Relaxed structures: Cmcm YSi(001) on Fm-3m VN(100)

3 cells of YSi(001) on 8 of VN(100), with [1-10] along [011]; the film is strained by +4.2% and −4.4% in the plane and +0.1% along its normal. The learned potential PET-MAD placed the film on the substrate, for up to three pairs of terminations. DFT then relaxed up to 6 Å on each side of the interface, with the rest of the substrate held and the rest of the film rigid, and the same atoms of each slab alone.

The interface (48 N, 18 Si, 48 V and 18 Y atoms), relaxed in r2SCAN+rVV10:
132
Lattice="5.7975 0 0 0 11.595 0 0 0 35.84" pbc="T T F"
N 0.005 0.003 6.727
N 2.903 0.003 6.727
N 0.005 2.902 6.727
N 2.903 2.902 6.727
N 0.005 5.801 6.727
N 2.903 5.801 6.727
N 0.005 8.699 6.727
N 2.903 8.699 6.727
V 1.45 1.45 6.975
V 4.349 1.45 6.975
V 1.45 4.349 6.975
V 4.349 4.349 6.975
V 1.45 7.248 6.975
V 4.349 7.248 6.975
V 1.45 10.147 6.975
V 4.349 10.147 6.975
V 0.002 2.895 8.777
V 2.901 2.895 8.777
V 0.002 5.794 8.777
V 2.901 5.794 8.777
V 0.002 8.693 8.777
V 2.901 8.693 8.777
V 0.002 11.591 8.777
V 2.901 11.591 8.777
N 1.453 1.447 8.888
N 4.352 1.447 8.888
N 1.453 4.346 8.888
N 4.352 4.346 8.888
N 1.453 7.245 8.888
N 4.352 7.245 8.888
N 1.453 10.143 8.888
N 4.352 10.143 8.888
N 0 0 10.923
N 2.899 0 10.923
V 1.449 1.449 10.923
V 4.348 1.449 10.923
N 0 2.899 10.923
N 2.899 2.899 10.923
V 1.449 4.348 10.923
V 4.348 4.348 10.923
N 0 5.798 10.923
N 2.899 5.798 10.923
V 1.449 7.247 10.923
V 4.348 7.247 10.923
N 0 8.696 10.923
N 2.899 8.696 10.923
V 1.449 10.146 10.923
V 4.348 10.146 10.923
V 2.896 0.219 12.864
V 2.899 2.682 12.872
V 0.009 3.044 12.926
N 4.3 4.377 12.926
V 0.076 5.774 12.894
V 2.725 5.801 12.901
V 3.049 8.712 12.899
V 5.727 8.77 12.896
N 1.503 10.142 12.938
V 5.78 11.458 12.906
N 1.347 1.432 12.995
N 4.448 1.463 12.982
N 1.495 4.302 12.985
N 4.348 7.205 12.98
N 1.446 7.324 12.984
N 4.289 10.204 13.003
N 2.883 2.9 14.921
V 4.479 4.37 14.933
N 2.926 0.006 14.966
N 0.017 2.844 14.973
N 2.88 5.782 15.026
N 0.013 5.886 14.962
N 2.871 8.683 15.017
N 5.78 8.709 14.995
V 1.476 10.198 14.996
N 5.762 11.546 15.007
V 1.425 1.398 15.128
V 4.372 1.405 15.1
V 1.355 4.373 15.096
V 4.296 7.238 15.188
V 1.494 7.304 15.171
V 4.259 10.056 15.166
V 3.06 2.859 16.782
V 5.615 2.85 16.919
V 5.723 5.52 16.946
V 0.107 8.831 16.897
V 0.077 0.121 16.978
V 2.621 0.102 16.953
N 4.242 4.333 16.972
V 2.876 6.027 16.992
N 1.465 10.147 17.045
N 1.478 4.289 17.102
V 2.962 8.497 17.073
N 4.329 10.172 17.15
N 4.29 1.357 17.211
N 1.437 1.671 17.188
N 1.321 7.242 17.235
N 4.509 7.208 17.213
Y 1.709 3.159 19.288
Si 4.764 4.234 19.423
Y 5.716 7.075 19.379
Y 4.044 10.691 19.388
Si 1.088 0.105 19.559
Si 2.764 8.052 19.683
Si 2.339 0.924 21.411
Y 5.107 1.971 21.399
Si 0.341 4.797 21.418
Y 3.139 5.8 21.433
Si 4.235 8.621 21.483
Y 1.22 9.66 21.536
Si 0.908 0.314 23.377
Y 1.996 3.121 23.366
Si 4.753 4.148 23.367
Y 0.069 6.961 23.399
Si 2.82 8.011 23.416
Y 3.946 10.854 23.387
Si 2.361 0.922 25.3
Y 5.141 1.978 25.319
Si 0.428 4.787 25.3
Y 3.209 5.843 25.319
Si 4.293 8.652 25.3
Y 1.276 9.708 25.319
Si 0.94 0.321 27.247
Y 2.039 3.136 27.239
Si 4.805 4.186 27.247
Y 0.107 7.001 27.239
Si 2.873 8.05 27.247
Y 3.972 10.866 27.239
Si 2.235 0.901 29.176
Y 5.22 2.001 29.151
Si 0.302 4.766 29.176
Y 3.288 5.865 29.151
Si 4.167 8.631 29.176
Y 1.355 9.731 29.151

The strained slab of Cmcm YSi(001) alone (18 Si and 18 Y atoms), relaxed in r2SCAN+rVV10:
36
Lattice="5.7975 0 0 0 11.595 0 0 0 23.04" pbc="T T F"
Si 0.804 0.463 6.655
Y 1.695 3.237 6.684
Si 4.67 4.328 6.655
Y 5.56 7.102 6.684
Si 2.737 8.193 6.655
Y 3.627 10.967 6.684
Si 2.076 1.041 8.602
Y 4.867 2.097 8.602
Si 0.144 4.906 8.602
Y 2.934 5.962 8.602
Si 4.009 8.771 8.602
Y 1.002 9.827 8.602
Y 1.766 3.246 10.536
Y 5.631 7.111 10.536
Y 3.699 10.976 10.536
Si 0.655 0.429 10.564
Si 4.52 4.294 10.564
Si 2.587 8.159 10.564
Si 2.113 1.052 12.463
Y 4.893 2.108 12.482
Si 0.181 4.917 12.463
Y 2.961 5.973 12.482
Si 4.045 8.782 12.463
Y 1.028 9.838 12.482
Si 0.693 0.45 14.41
Y 1.792 3.266 14.402
Si 4.558 4.315 14.41
Y 5.657 7.131 14.402
Si 2.625 8.18 14.41
Y 3.724 10.996 14.402
Si 1.987 1.031 16.339
Y 4.973 2.13 16.314
Si 0.054 4.896 16.339
Y 3.04 5.995 16.314
Si 3.919 8.761 16.339
Y 1.108 9.86 16.314
